Relaxed structures from a DFT study of interstitial H in amorphous InGaZnO4 of low density (4.75 g/cm³)

They can include metastable forms and reference structures, such as a clean host or a free molecule. Learned potentials proposed many of the starting structures, and made any amorphous part.

A periodic cell (Ga24HIn24O96Zn24, charge +1), relaxed in r2SCAN:
169
Lattice="13.7357 0 0 0 13.7357 0 0 0 13.7357" pbc="T T T"
O 12.238 10.076 0.022
Ga 9.729 1.883 0.073
O 13.099 3.241 0.067
O 4.653 4.976 0.069
O 7.917 1.266 0.235
Ga 9.31 5.078 0.217
O 9.207 9.616 0.205
Ga 13.128 11.681 0.178
O 6.6 7.47 0.325
O 9.133 12.488 0.32
Ga 6.269 5.689 0.53
Zn 2.696 9.394 0.488
O 10.196 3.539 0.817
O 6.408 11.899 0.791
Zn 5.159 8.474 0.865
O 11.984 12.914 0.897
In 1.384 3.353 1.005
Zn 8.304 8.095 1.012
O 1.026 11.556 0.991
In 4.255 1.893 1.112
O 1.888 5.473 1.085
O 0.971 8.836 1.364
O 4.011 13.522 1.44
Ga 12.018 3.85 1.474
O 9.158 6.414 1.473
In 8.318 11.005 1.548
Zn 2.046 13.234 1.48
O 0.64 0.932 1.561
In 0.126 6.364 1.648
O 11.753 5.668 1.725
O 4.112 9.585 1.936
O 9.897 1.055 1.989
Zn 7.873 0.877 2.189
Ga 10.747 13.215 2.262
O 2.795 2.758 2.39
O 0.092 4.197 2.439
O 6.394 5.416 2.366
O 7.729 9.284 2.538
Zn 5.467 12.348 2.551
Ga 10.34 6.073 2.849
O 5.345 2.657 2.877
O 8.148 2.721 2.864
In 0.949 10.473 2.851
O 9.795 11.766 2.896
O 11.699 2.796 2.985
Ga 6.761 3.798 3.14
O 6.663 13.675 3.234
Zn 0.101 0.138 3.338
Zn 3.756 3.994 3.33
Ga 9.899 2.692 3.397
O 1.523 12.536 3.447
O 13.578 7.056 3.537
O 12.746 10.187 3.578
Zn 12.276 8.405 3.673
O 11.997 13.174 3.683
Ga 4.063 9.635 3.762
O 9.778 4.668 3.939
O 10.565 7.572 3.904
Zn 8.678 8.687 4.035
O 4.62 11.401 4.004
In 5.953 6.595 4.055
Zn 5.566 1.095 4.234
In 13.365 3.226 4.158
O 4.221 5.408 4.346
O 2.27 9.897 4.393
In 11.133 11.205 4.383
O 4.675 8.134 4.627
O 7.885 6.995 4.66
O 3.793 0.576 4.946
O 10.036 1.641 4.925
O 6.85 4.529 4.905
In 3.016 12.378 4.933
O 13.62 1.349 4.976
Zn 11.653 0.586 5.191
Ga 0.088 6.444 5.225
Ga 8.607 5.306 5.254
O 9.791 9.723 5.34
Zn 3.483 6.719 5.518
O 13.472 4.681 5.564
O 1.638 7.139 5.798
O 5.721 1.938 6.043
O 12.588 7.747 6.035
In 10.456 7.884 6.169
Zn 1.83 9.741 6.307
O 11.243 11.906 6.281
Ga 3.856 1.535 6.503
Ga 6.634 3.45 6.452
O 9.592 6.118 6.607
O 8.491 3.707 6.677
H 13.092 8.211 6.738
O 2.549 11.498 6.737
Zn 0.385 0.921 6.844
In 9.785 2.102 6.901
O 11.494 0.81 7.157
Zn 10.072 10.66 7.215
O 2.39 0.625 7.389
Zn 13.173 4.09 7.414
O 3.462 2.975 7.526
O 3.673 6.346 7.455
O 11.234 3.577 7.642
O 13.639 12.925 7.658
O 1.062 8.954 7.829
Ga 11.82 12.821 7.836
In 1.738 6.938 7.914
O 6.141 4.238 8.004
O 10.151 8.911 7.986
O 13.694 5.788 8.136
O 0.067 2.378 8.206
In 9.76 4.932 8.272
In 1.805 12.504 8.418
In 4.142 4.7 8.56
O 10.424 11.864 8.723
O 9.572 1.669 8.964
In 2.101 2.199 9.002
In 11.778 2 9.1
O 2.277 4.297 9.536
O 10.928 6.207 9.481
Ga 6.784 3.856 9.721
Ga 12.777 6.195 9.658
O 8.503 4.479 9.837
In 10.802 8.313 9.782
O 12.857 8.059 9.902
O 11.851 13.703 9.885
O 1.596 0.291 10.028
O 1.902 7.233 9.996
In 0.929 9.126 9.993
O 1.639 11.112 9.962
O 6.826 2.049 10.288
Ga 10.322 12.63 10.359
Ga 8.611 1.532 10.504
O 5.229 4.511 10.456
O 11.607 3.314 10.639
Zn 13.55 0.035 10.749
Ga 1.632 5.567 10.716
O 3.556 1.971 10.775
O 13.566 5.307 11.084
O 8.858 13.514 11.116
Zn 5.312 1.161 11.222
Zn 9.954 4.141 11.182
Zn 13.07 3.526 11.82
O 10.693 8.422 11.798
O 10.729 11.48 11.766
Ga 2.219 1.19 11.886
O 0.364 1.706 11.86
O 8.978 2.594 12.023
In 1.778 11.563 12.002
O 5.779 13.199 11.968
In 4.095 3.73 12.05
O 0.831 9.62 12.1
O 2.6 5.18 12.171
O 13.62 12.699 12.437
O 10.25 5.522 12.472
Zn 11.54 6.824 12.644
O 2.696 13.351 12.69
Ga 10.575 9.937 12.812
O 11.134 1.063 12.949
O 5.372 2.264 13.026
Zn 7.197 2.833 12.978
O 3.412 10.713 13
Zn 10.683 12.94 13.043
In 7.559 13.152 12.958
O 2.685 2.44 13.341
In 4.531 12.346 13.421
O 7.573 4.622 13.546
O 13.13 7.172 13.543
Ga 13.694 8.887 13.516
In 13.102 0.991 13.646
O 3.608 7.803 13.61
Ga 3.152 6.101 13.671

A periodic cell (Ga24HIn24O96Zn24, charge +1), relaxed in HSE06:
169
Lattice="13.7357 0 0 0 13.7357 0 0 0 13.7357" pbc="T T T"
Ga 9.735 1.877 0.084
O 13.109 3.238 0.078
O 4.646 4.997 0.056
O 7.928 1.252 0.236
Ga 9.304 5.07 0.223
O 9.217 9.618 0.178
Ga 13.15 11.683 0.185
O 6.601 7.459 0.319
O 9.129 12.479 0.301
Ga 6.264 5.684 0.536
Zn 2.688 9.398 0.5
O 10.204 3.537 0.808
Zn 5.139 8.47 0.798
O 6.413 11.896 0.782
O 11.99 12.904 0.895
In 1.393 3.382 0.99
O 1.851 5.495 1.037
Zn 8.304 8.098 0.993
O 1.019 11.554 1.042
In 4.241 1.891 1.103
O 0.955 8.853 1.363
O 4.003 13.529 1.415
Ga 12.018 3.846 1.475
O 9.17 6.417 1.466
In 8.341 10.998 1.526
Zn 2.046 13.218 1.538
O 0.63 0.904 1.579
In 0.105 6.367 1.643
O 11.755 5.656 1.75
O 4.109 9.539 1.938
O 9.905 1.048 1.995
Zn 7.886 0.879 2.2
Ga 10.761 13.212 2.261
O 2.806 2.785 2.358
O 0.102 4.186 2.437
O 6.37 5.409 2.374
O 7.762 9.296 2.52
Zn 5.487 12.342 2.545
O 5.35 2.647 2.878
O 8.155 2.733 2.852
Ga 10.334 6.074 2.853
In 0.933 10.464 2.88
O 9.81 11.759 2.88
O 11.686 2.82 2.997
Ga 6.761 3.793 3.142
O 6.67 13.673 3.239
Zn 3.782 3.981 3.338
Zn 0.1 0.125 3.366
Ga 9.892 2.712 3.417
O 13.582 7.052 3.53
O 1.528 12.526 3.489
O 12.739 10.179 3.612
Zn 12.272 8.391 3.692
O 11.988 13.171 3.692
Ga 4.055 9.617 3.755
O 9.76 4.681 3.947
O 10.556 7.566 3.914
Zn 8.653 8.686 4.046
O 4.611 11.385 3.986
In 13.36 3.227 4.147
In 5.94 6.58 4.066
Zn 5.581 1.087 4.253
O 4.23 5.392 4.371
O 2.268 9.886 4.397
In 11.121 11.204 4.383
O 4.676 8.124 4.625
O 7.857 6.992 4.67
O 10.023 1.665 4.943
O 6.857 4.511 4.907
In 3.042 12.372 4.94
O 3.812 0.559 4.972
O 13.607 1.365 4.975
Zn 11.634 0.6 5.185
Ga 0.086 6.425 5.214
Ga 8.596 5.314 5.265
O 9.784 9.717 5.343
Zn 3.488 6.708 5.537
O 13.45 4.67 5.551
O 1.633 7.087 5.807
O 12.573 7.722 6.029
O 5.734 1.928 6.066
In 10.447 7.889 6.173
Zn 1.853 9.774 6.33
O 11.214 11.911 6.269
Ga 3.869 1.523 6.522
Ga 6.64 3.445 6.461
O 9.57 6.136 6.619
O 8.491 3.711 6.687
H 13.081 8.191 6.717
O 2.567 11.525 6.748
Zn 0.373 0.93 6.85
In 9.787 2.117 6.915
O 11.49 0.818 7.157
Zn 10.043 10.672 7.217
O 2.388 0.633 7.393
Zn 13.165 4.096 7.412
O 3.476 2.964 7.537
O 3.673 6.345 7.479
O 13.632 12.917 7.641
O 11.221 3.586 7.661
O 1.091 8.948 7.832
Ga 11.813 12.825 7.814
In 1.741 6.938 7.913
O 6.138 4.235 8.005
O 10.161 8.918 7.983
O 13.706 5.787 8.14
O 0.06 2.385 8.208
In 9.763 4.951 8.275
In 1.792 12.52 8.418
In 4.146 4.694 8.56
O 10.427 11.882 8.715
O 9.57 1.665 8.962
In 2.097 2.203 8.993
In 11.772 2.002 9.102
O 2.285 4.289 9.522
O 10.945 6.22 9.466
Ga 6.789 3.864 9.717
Ga 12.794 6.207 9.657
O 8.509 4.484 9.827
In 10.818 8.313 9.763
O 12.865 8.071 9.892
O 1.643 11.112 9.949
O 11.853 13.719 9.889
O 1.579 0.311 10.006
O 1.891 7.227 9.991
In 0.942 9.123 9.99
O 6.829 2.057 10.284
Ga 10.326 12.646 10.348
Ga 8.607 1.531 10.501
O 5.231 4.507 10.453
O 11.604 3.299 10.644
Ga 1.639 5.555 10.699
Zn 13.549 0.03 10.77
O 3.552 1.979 10.777
O 13.578 5.297 11.069
O 8.858 13.516 11.106
Zn 5.311 1.162 11.21
Zn 9.952 4.134 11.191
Zn 13.069 3.52 11.822
O 10.684 8.448 11.766
O 10.735 11.501 11.753
Ga 2.222 1.191 11.881
O 0.367 1.691 11.884
O 8.976 2.583 12.023
In 4.102 3.729 12.047
In 1.802 11.553 11.98
O 5.794 13.205 11.972
O 2.61 5.167 12.149
O 0.844 9.617 12.096
O 13.66 12.685 12.448
O 10.236 5.523 12.48
O 2.738 13.338 12.612
Zn 11.494 6.86 12.65
Ga 10.581 9.956 12.787
O 11.151 1.064 12.98
O 5.364 2.273 13.034
Zn 7.201 2.821 12.994
O 3.412 10.729 13.018
In 7.565 13.15 12.953
Zn 10.692 12.943 13.05
O 2.678 2.438 13.341
In 4.536 12.358 13.406
Ga 13.693 8.894 13.51
O 7.568 4.609 13.574
Ga 3.14 6.107 13.64
O 13.086 7.195 13.565
O 3.58 7.81 13.569
In 13.117 0.993 13.664
O 12.246 10.092 13.728

A periodic cell (Ga24HIn24O96Zn24, net moment 1 μB), relaxed in r2SCAN:
169
Lattice="13.7357 0 0 0 13.7357 0 0 0 13.7357" pbc="T T T"
Ga 9.729 1.899 0.074
O 13.084 3.251 0.074
O 4.643 5.008 0.058
O 7.915 1.278 0.231
Ga 9.3 5.094 0.195
O 9.187 9.637 0.183
Ga 13.124 11.708 0.166
O 6.586 7.483 0.316
O 9.127 12.5 0.3
Zn 2.673 9.416 0.423
Ga 6.263 5.7 0.527
O 10.182 3.559 0.806
Zn 5.125 8.473 0.814
O 6.404 11.917 0.775
O 11.973 12.934 0.88
Zn 8.287 8.122 1.017
O 1.025 11.586 0.968
In 1.371 3.358 1.059
O 1.839 5.476 1.058
In 4.261 1.908 1.157
O 0.975 8.871 1.339
O 9.127 6.428 1.439
O 0.623 0.955 1.548
Ga 12.002 3.87 1.484
In 8.316 11.026 1.545
Zn 2.038 13.262 1.489
O 4.014 13.529 1.452
O 11.732 5.685 1.724
In 0.099 6.393 1.66
O 4.093 9.597 1.88
O 9.902 1.081 1.975
Zn 7.898 0.882 2.185
Ga 10.748 13.237 2.255
O 2.766 2.692 2.443
O 0.062 4.199 2.449
O 6.381 5.412 2.358
O 7.721 9.313 2.534
Zn 5.468 12.343 2.548
Ga 10.313 6.129 2.825
In 0.905 10.487 2.828
O 5.318 2.634 2.946
O 8.116 2.735 2.873
O 9.783 11.798 2.884
O 11.655 2.859 3.018
Ga 6.718 3.803 3.159
O 6.71 13.641 3.219
Zn 0.089 0.187 3.345
Ga 9.862 2.76 3.429
O 1.505 12.566 3.431
O 13.658 7.082 3.532
O 12.71 10.197 3.522
Zn 3.675 3.657 3.736
Ga 4.027 9.617 3.702
O 11.994 13.195 3.665
O 10.485 7.648 3.82
O 9.732 4.726 3.937
Zn 12.305 8.389 3.866
In 5.913 6.58 4.037
Zn 8.7 8.696 4.024
O 4.624 11.364 3.975
In 13.312 3.307 4.207
Zn 5.679 1.035 4.296
O 4.127 5.364 4.277
O 2.258 9.931 4.354
In 11.125 11.201 4.364
O 7.818 7.039 4.643
O 4.584 8.076 4.551
O 9.992 1.672 4.931
O 6.8 4.583 4.907
In 3.001 12.333 4.908
O 3.918 0.455 4.971
O 13.556 1.398 4.957
Zn 11.587 0.569 5.184
H 3.136 3.023 5.193
Ga 8.571 5.389 5.254
Ga 0.02 6.572 5.303
O 9.786 9.759 5.352
Zn 3.389 6.662 5.474
O 13.532 4.749 5.602
O 1.623 7.276 5.824
O 12.517 7.83 5.853
O 5.73 2 6.004
In 10.531 7.925 6.208
O 11.121 12.055 6.217
Zn 1.835 9.669 6.272
Ga 3.78 1.619 6.39
Ga 6.631 3.494 6.464
O 9.505 6.219 6.628
O 8.485 3.767 6.655
O 2.496 11.491 6.706
Zn 0.328 0.962 6.814
In 9.784 2.173 6.904
O 11.487 0.88 7.16
Zn 10.03 10.718 7.171
O 2.285 0.688 7.267
Zn 13.187 4.141 7.433
O 3.628 6.25 7.398
O 13.587 12.941 7.621
O 11.225 3.647 7.651
O 3.664 2.823 7.754
Ga 11.776 12.869 7.805
In 1.757 6.987 7.935
O 6.164 4.307 8.014
O 1.396 9.037 7.971
O 10.115 8.99 8
O 0.047 2.415 8.213
O 13.718 5.833 8.153
In 9.758 5.02 8.267
In 1.758 12.514 8.36
In 4.142 4.69 8.598
O 10.406 11.908 8.701
O 9.562 1.708 8.961
In 2.087 2.172 9.005
In 11.774 2.041 9.097
O 2.257 4.275 9.527
O 10.949 6.288 9.46
Ga 6.795 3.889 9.723
Ga 12.797 6.264 9.66
O 8.514 4.514 9.833
In 10.857 8.404 9.755
O 11.844 0.006 9.889
O 12.904 8.12 9.931
O 1.599 0.297 9.98
O 1.93 7.21 10.037
In 1.012 9.147 10.037
O 1.582 11.191 9.98
O 6.822 2.082 10.3
Ga 10.323 12.662 10.345
Ga 8.607 1.556 10.501
O 5.24 4.532 10.479
Zn 13.564 0.053 10.72
O 11.602 3.323 10.658
Ga 1.621 5.543 10.712
O 3.547 1.988 10.834
O 13.549 5.331 11.085
O 8.846 13.534 11.099
Zn 5.307 1.186 11.225
Zn 9.952 4.155 11.175
O 10.716 11.501 11.745
Zn 13.062 3.562 11.836
O 10.692 8.454 11.776
Ga 2.22 1.241 11.948
O 0.38 1.733 11.851
O 8.973 2.612 12.021
In 1.77 11.614 12.005
O 5.771 13.221 11.96
In 4.11 3.745 12.077
O 0.876 9.64 12.132
O 2.578 5.145 12.173
O 13.606 12.74 12.426
O 10.245 5.542 12.455
Zn 11.527 6.855 12.62
O 2.683 13.388 12.72
Ga 10.561 9.959 12.799
O 11.124 1.079 12.933
In 7.553 13.168 12.946
Zn 7.195 2.843 12.979
O 3.424 10.743 12.959
Zn 10.678 12.957 13.029
O 5.37 2.274 13.063
O 2.689 2.463 13.41
In 4.529 12.373 13.425
O 7.56 4.639 13.523
O 13.108 7.195 13.54
Ga 13.679 8.905 13.512
In 13.092 1.012 13.629
O 3.573 7.803 13.567
Ga 3.114 6.099 13.664
O 12.233 10.108 13.723

A periodic cell (Ga24HIn24O96Zn24, net moment 1 μB), relaxed in HSE06:
169
Lattice="13.7357 0 0 0 13.7357 0 0 0 13.7357" pbc="T T T"
O 4.641 5.007 0.047
Ga 9.729 1.88 0.092
O 13.083 3.238 0.077
O 7.918 1.261 0.236
Ga 9.298 5.074 0.201
O 9.201 9.631 0.16
Ga 13.137 11.702 0.185
O 6.593 7.467 0.304
O 9.119 12.482 0.287
Ga 6.258 5.692 0.528
Zn 2.685 9.413 0.47
O 10.188 3.544 0.802
Zn 5.13 8.472 0.781
O 6.407 11.914 0.774
O 11.97 12.915 0.888
In 1.375 3.377 1.004
O 1.811 5.486 1.014
Zn 8.294 8.112 0.993
O 1.014 11.582 1.02
In 4.235 1.906 1.107
O 0.97 8.891 1.348
O 9.142 6.419 1.431
O 4.002 13.538 1.419
Ga 12.002 3.852 1.487
In 8.339 11.007 1.525
Zn 2.034 13.246 1.539
O 0.608 0.922 1.56
O 11.733 5.66 1.748
In 0.082 6.373 1.664
O 4.117 9.564 1.908
O 9.9 1.062 1.983
Zn 7.896 0.89 2.207
Ga 10.753 13.227 2.263
O 2.777 2.73 2.361
O 0.074 4.174 2.433
O 6.363 5.42 2.368
O 7.75 9.31 2.516
Zn 5.484 12.35 2.54
Ga 10.308 6.12 2.83
O 5.326 2.643 2.908
O 8.129 2.749 2.867
In 0.895 10.475 2.862
O 9.793 11.781 2.878
O 11.649 2.867 3.034
Ga 6.725 3.807 3.15
O 6.683 13.669 3.236
Zn 0.083 0.17 3.363
Ga 9.86 2.78 3.454
O 13.653 7.072 3.525
O 1.504 12.556 3.47
Zn 3.701 3.777 3.563
O 12.708 10.188 3.561
Ga 4.035 9.631 3.722
O 11.98 13.193 3.683
O 10.47 7.637 3.82
O 9.716 4.731 3.949
Zn 12.294 8.371 3.883
In 5.905 6.595 4.043
Zn 8.685 8.683 4.03
O 4.607 11.39 3.976
In 13.329 3.297 4.186
Zn 5.605 1.068 4.272
O 4.118 5.441 4.264
O 2.261 9.926 4.367
In 11.114 11.192 4.371
O 4.625 8.118 4.591
O 7.798 7.022 4.659
O 9.988 1.69 4.949
O 6.793 4.548 4.91
In 3.013 12.362 4.918
O 3.831 0.534 4.968
O 13.573 1.406 4.967
Zn 11.592 0.603 5.179
H 3.361 3.644 5.25
Ga 8.553 5.377 5.268
Ga 0.015 6.549 5.292
O 9.781 9.741 5.358
Zn 3.41 6.722 5.51
O 13.507 4.729 5.582
O 1.606 7.232 5.838
O 12.488 7.777 5.851
O 5.736 1.933 6.066
In 10.514 7.912 6.21
O 11.146 12.002 6.229
Zn 1.855 9.722 6.301
Ga 3.843 1.536 6.492
Ga 6.626 3.461 6.46
O 9.489 6.209 6.639
O 8.472 3.748 6.661
O 2.52 11.533 6.718
Zn 0.349 0.953 6.831
In 9.777 2.167 6.918
O 11.479 0.863 7.157
Zn 10.019 10.701 7.185
O 2.349 0.651 7.359
Zn 13.176 4.137 7.418
O 3.64 6.298 7.44
O 3.51 2.936 7.586
O 13.602 12.94 7.63
O 11.211 3.635 7.659
Ga 11.785 12.855 7.79
In 1.748 6.998 7.933
O 6.129 4.25 8.007
O 1.404 9.042 7.978
O 10.111 8.966 8.005
O 0.045 2.408 8.203
O 0.004 5.809 8.167
In 9.764 5.018 8.27
In 1.762 12.513 8.393
In 4.132 4.697 8.577
O 10.416 11.908 8.699
O 9.559 1.691 8.956
In 2.08 2.195 8.991
In 11.767 2.028 9.091
O 10.966 6.276 9.449
O 2.281 4.264 9.544
Ga 6.79 3.881 9.712
Ga 12.812 6.258 9.659
In 10.863 8.377 9.744
O 8.51 4.506 9.814
O 11.842 0.009 9.89
O 12.905 8.116 9.91
O 1.576 0.327 9.991
O 1.907 7.209 10.031
In 1.009 9.143 10.038
O 1.601 11.182 9.988
O 6.824 2.074 10.28
Ga 10.324 12.662 10.337
Ga 8.602 1.543 10.496
O 5.234 4.522 10.458
O 11.594 3.304 10.646
Ga 1.625 5.54 10.705
Zn 13.548 0.044 10.75
O 3.556 1.983 10.788
O 13.559 5.314 11.076
O 8.846 13.525 11.092
Zn 5.307 1.173 11.207
Zn 9.943 4.139 11.179
O 10.722 11.508 11.738
Zn 13.051 3.541 11.828
O 10.694 8.461 11.753
Ga 2.215 1.218 11.89
O 0.364 1.713 11.871
O 8.966 2.592 12.018
In 4.1 3.737 12.049
In 1.786 11.593 12.009
O 5.788 13.215 11.963
O 0.871 9.633 12.128
O 2.603 5.159 12.152
O 13.635 12.719 12.447
O 10.238 5.528 12.464
Zn 11.495 6.87 12.637
O 2.726 13.369 12.636
Ga 10.574 9.963 12.779
In 7.556 13.161 12.95
O 11.133 1.069 12.965
O 5.36 2.278 13.042
Zn 7.195 2.828 12.99
O 3.421 10.748 12.996
Zn 10.682 12.946 13.041
O 2.672 2.456 13.347
In 4.532 12.377 13.409
Ga 13.684 8.905 13.521
In 13.101 1.003 13.644
O 7.557 4.619 13.553
Ga 3.119 6.101 13.648
O 13.075 7.209 13.573
O 3.567 7.804 13.568
O 12.241 10.111 13.709

A periodic cell (Ga24HIn24O96Zn24, charge +1), relaxed in r2SCAN:
169
Lattice="13.7357 0 0 0 13.7357 0 0 0 13.7357" pbc="T T T"
Ga 3.177 6.084 0.002
O 12.24 10.076 0.024
Ga 9.73 1.865 0.083
O 13.087 3.231 0.069
O 4.676 4.954 0.108
O 9.208 9.598 0.135
O 7.914 1.258 0.23
Ga 9.317 5.066 0.178
Ga 13.112 11.685 0.189
O 6.613 7.469 0.302
O 9.131 12.48 0.295
Ga 6.296 5.69 0.532
Zn 2.73 9.394 0.501
O 10.198 3.534 0.787
O 6.41 11.906 0.783
Zn 5.198 8.485 0.883
O 11.967 12.922 0.889
In 1.37 3.313 1.025
Zn 8.325 8.087 0.987
O 1.017 11.575 0.982
In 4.258 1.882 1.13
O 1.889 5.436 1.1
O 9.155 6.397 1.426
O 1.012 8.866 1.358
O 4.003 13.517 1.445
Ga 12.004 3.846 1.475
In 8.337 10.985 1.511
Zn 2.037 13.243 1.494
O 0.629 0.949 1.557
O 11.755 5.664 1.716
In 0.129 6.347 1.672
O 4.16 9.62 1.931
O 9.888 1.053 1.978
Zn 7.872 0.885 2.194
Ga 10.732 13.21 2.259
O 2.789 2.731 2.406
O 0.075 4.173 2.437
O 6.407 5.427 2.366
O 7.745 9.278 2.504
Zn 5.481 12.347 2.549
Ga 10.334 6.101 2.819
In 0.917 10.47 2.849
O 5.343 2.675 2.879
O 8.145 2.734 2.859
O 9.786 11.756 2.879
O 11.67 2.809 2.995
Ga 6.76 3.812 3.149
O 6.642 13.704 3.233
Zn 0.077 0.145 3.338
Zn 3.741 3.988 3.326
Ga 9.881 2.72 3.43
O 1.506 12.55 3.434
O 13.7 7.074 3.531
O 12.738 10.158 3.578
O 11.989 13.166 3.664
O 10.508 7.616 3.823
Ga 4.056 9.659 3.756
O 9.761 4.698 3.935
Zn 12.325 8.35 3.907
In 5.92 6.622 4.035
Zn 8.722 8.685 4.004
O 4.615 11.424 4.006
Zn 5.548 1.118 4.24
In 13.349 3.221 4.158
O 4.208 5.408 4.331
O 2.265 9.917 4.377
In 11.129 11.168 4.361
O 7.84 7.027 4.615
O 4.626 8.138 4.613
O 3.763 0.628 4.935
O 10.014 1.628 4.929
O 6.846 4.54 4.914
In 3.01 12.424 4.904
O 13.587 1.345 4.98
Zn 11.599 0.514 5.205
Ga 8.575 5.375 5.217
Ga 0.032 6.494 5.268
O 9.805 9.72 5.351
Zn 3.434 6.702 5.484
O 13.492 4.68 5.564
O 1.619 7.129 5.868
O 12.513 7.69 5.899
O 5.686 1.965 6.054
In 10.517 7.867 6.198
O 11.16 12.008 6.222
Zn 1.861 9.792 6.277
Ga 3.829 1.561 6.509
Ga 6.627 3.464 6.461
O 9.477 6.164 6.623
O 8.471 3.679 6.708
O 2.547 11.567 6.71
Zn 0.363 0.91 6.834
In 9.751 2.074 6.907
O 11.487 0.828 7.175
Zn 10.053 10.67 7.173
Zn 13.045 3.986 7.283
O 2.368 0.644 7.387
O 3.719 6.349 7.446
O 3.425 2.99 7.562
O 11.179 3.576 7.639
O 13.621 12.912 7.646
Ga 11.803 12.821 7.814
In 1.866 7.112 7.935
O 6.121 4.242 8.016
O 10.122 8.934 7.991
O 1.405 9.114 7.952
O 0.04 2.377 8.199
In 9.694 4.939 8.244
O 0.188 5.505 8.301
In 1.791 12.499 8.413
In 4.121 4.705 8.569
H 0.928 4.912 8.726
O 10.435 11.854 8.706
O 9.558 1.669 8.979
In 2.07 2.178 9.007
In 11.754 1.992 9.115
O 10.989 6.202 9.366
O 2.129 4.37 9.491
Ga 6.767 3.864 9.727
Ga 12.791 6.143 9.701
In 10.886 8.32 9.723
O 8.484 4.5 9.85
O 12.948 8.005 9.754
O 11.841 13.709 9.899
O 1.586 0.306 10.023
O 1.931 7.251 10.031
In 0.961 9.167 10.035
O 1.571 11.187 10.014
O 6.807 2.058 10.3
Ga 10.319 12.618 10.343
Ga 8.588 1.515 10.509
O 5.188 4.505 10.454
O 11.64 3.379 10.599
Zn 13.549 0.017 10.745
O 3.532 2.009 10.774
Ga 1.656 5.633 10.818
O 8.843 13.493 11.099
Zn 5.288 1.159 11.218
Zn 9.95 4.122 11.169
O 13.584 5.337 11.157
O 10.831 8.417 11.748
O 10.743 11.471 11.745
Zn 13.064 3.519 11.838
Ga 2.21 1.207 11.896
O 0.36 1.714 11.857
O 8.982 2.583 12.011
O 5.766 13.201 11.958
In 4.125 3.72 12.098
O 0.827 9.622 12.117
In 1.761 11.582 12.053
O 2.651 5.181 12.204
O 10.266 5.526 12.437
O 13.606 12.718 12.45
Zn 11.574 6.8 12.669
O 2.702 13.369 12.69
Ga 10.602 9.915 12.775
O 11.126 1.058 12.928
In 7.548 13.146 12.95
O 5.377 2.24 13.037
Zn 7.203 2.822 12.979
O 3.412 10.716 13.001
Zn 10.68 12.932 13.022
O 2.691 2.442 13.352
In 4.531 12.35 13.425
O 7.575 4.62 13.51
Ga 13.703 8.891 13.547
In 13.089 0.983 13.64
O 13.162 7.168 13.56
O 3.633 7.784 13.658
